Relaxed structures: Pnma BeAl2O4(100) on P63/mmc MoS2(0001)

3 cells of BeAl2O4(100) on 8 of MoS2(0001), with [010] along [1-100]; the film is strained by +0.7% and −4.1% in the plane and +1.1% along its normal. The learned potential PET-MAD placed the film on the substrate, for up to three pairs of terminations. DFT then relaxed up to 6 Å on each side of the interface, with the rest of the substrate held and the rest of the film rigid, and the same atoms of each slab alone.

The strained slab of Pnma BeAl2O4(100) alone (48 Al, 24 Be and 96 O atoms), relaxed in r2SCAN+rVV10:
168
Lattice="0 5.4989 0 -12.6991 0 0 0 0 30.72" pbc="T T F"
O -8.66 0.529 6.626
O -4.428 0.529 6.626
O -0.195 0.529 6.626
O -8.66 3.118 6.626
O -4.428 3.117 6.626
O -0.195 3.117 6.626
Al -12.098 4.572 6.639
Al -7.865 4.572 6.639
Al -3.632 4.572 6.639
Be -12.163 1.823 7.148
Be -7.93 1.823 7.148
Be -3.697 1.823 7.148
O -10.707 1.823 7.502
O -6.474 1.823 7.502
O -2.242 1.823 7.502
O -10.738 4.572 7.641
O -6.505 4.572 7.641
O -2.272 4.572 7.641
Al -9.744 0.521 8.242
Al -5.511 0.521 8.242
Al -1.278 0.521 8.242
Al -9.744 3.125 8.242
Al -5.511 3.125 8.242
Al -1.278 3.125 8.242
O -8.643 1.823 8.891
O -4.41 1.823 8.891
O -0.177 1.823 8.891
O -8.788 4.572 9.039
O -4.556 4.572 9.039
O -0.322 4.572 9.039
Be -11.521 4.572 9.241
Be -7.287 4.572 9.241
Be -3.055 4.572 9.241
O -10.789 0.346 9.835
O -6.556 0.346 9.835
O -2.324 0.346 9.835
O -10.789 3.299 9.835
O -6.556 3.3 9.835
O -2.324 3.3 9.835
Al -11.808 1.823 10.394
Al -7.575 1.823 10.394
Al -3.342 1.823 10.394
Al -9.674 4.572 10.838
Al -5.441 4.572 10.838
Al -1.208 4.572 10.838
O -8.677 0.534 11.442
O -4.444 0.534 11.442
O -0.21 0.534 11.442
O -8.676 3.111 11.442
O -4.443 3.111 11.442
O -0.21 3.111 11.442
O -10.919 1.823 12.132
Be -9.4 1.823 12.112
O -6.686 1.823 12.132
Be -5.167 1.823 12.112
O -2.453 1.823 12.132
Be -0.934 1.823 12.112
O -10.713 4.572 12.36
O -6.48 4.572 12.36
O -2.247 4.572 12.36
Al -11.818 0.448 12.991
Al -7.585 0.448 12.991
Al -3.352 0.448 12.991
Al -11.817 3.198 12.991
Al -7.584 3.198 12.991
Al -3.351 3.198 12.991
O -8.688 1.823 13.62
O -4.455 1.823 13.62
O -0.222 1.823 13.62
O -8.485 4.572 13.849
O -4.252 4.572 13.849
O -0.019 4.572 13.849
Be -10.004 4.572 13.869
Be -5.771 4.572 13.869
Be -1.538 4.572 13.869
O -10.729 0.362 14.539
O -6.496 0.362 14.539
O -2.263 0.362 14.539
O -10.728 3.284 14.54
O -6.495 3.284 14.54
O -2.262 3.284 14.54
Al -9.724 1.822 15.151
Al -5.491 1.822 15.151
Al -1.258 1.822 15.151
Al -11.841 4.571 15.568
Al -7.608 4.571 15.568
Al -3.375 4.571 15.568
O -8.611 0.534 16.18
O -4.378 0.534 16.18
O -0.144 0.534 16.18
O -8.611 3.111 16.18
O -4.378 3.111 16.18
O -0.145 3.111 16.18
Be -12.12 1.822 16.85
Be -7.887 1.822 16.85
Be -3.654 1.822 16.85
O -10.601 1.823 16.869
O -6.368 1.823 16.869
O -2.135 1.823 16.869
O -10.806 4.573 17.099
O -6.573 4.573 17.099
O -2.34 4.573 17.099
Al -9.701 0.448 17.728
Al -5.468 0.448 17.728
Al -1.236 0.448 17.728
Al -9.702 3.197 17.729
Al -5.469 3.197 17.729
Al -1.236 3.197 17.729
O -8.598 1.822 18.359
O -4.365 1.822 18.359
O -0.132 1.822 18.359
Be -11.516 4.572 18.609
O -8.802 4.572 18.587
Be -7.283 4.572 18.609
O -4.569 4.572 18.587
Be -3.05 4.572 18.609
O -0.336 4.572 18.587
O -10.791 0.362 19.278
O -6.558 0.362 19.278
O -2.325 0.362 19.278
O -10.792 3.283 19.277
O -6.559 3.283 19.277
O -2.326 3.283 19.277
Al -11.792 1.823 19.88
Al -7.559 1.823 19.88
Al -3.326 1.823 19.88
Al -9.689 4.573 20.319
Al -5.456 4.573 20.319
Al -1.223 4.573 20.319
O -8.671 0.55 20.88
O -4.438 0.55 20.88
O -0.205 0.55 20.88
O -8.672 3.095 20.878
O -4.439 3.095 20.878
O -0.206 3.095 20.878
Be -9.405 1.823 21.47
Be -5.172 1.823 21.47
Be -0.939 1.823 21.47
O -10.906 1.822 21.674
O -6.673 1.822 21.674
O -2.44 1.822 21.674
O -10.755 4.571 21.824
O -6.522 4.571 21.824
O -2.289 4.571 21.824
Al -11.86 0.377 22.468
Al -7.626 0.377 22.468
Al -3.393 0.377 22.468
Al -11.86 3.268 22.468
Al -7.627 3.268 22.468
Al -3.394 3.268 22.468
O -8.621 1.822 23.075
O -4.388 1.822 23.075
O -0.155 1.822 23.075
O -8.591 4.572 23.209
O -4.358 4.572 23.209
O -0.125 4.572 23.209
Be -10.049 4.572 23.558
Be -5.816 4.572 23.558
Be -1.583 4.572 23.558
O -10.781 0.366 24.09
O -6.548 0.366 24.09
O -2.315 0.366 24.09
Al -9.982 1.823 24.076
Al -5.749 1.823 24.076
Al -1.516 1.823 24.076
O -10.782 3.279 24.09
O -6.549 3.279 24.09
O -2.316 3.279 24.09
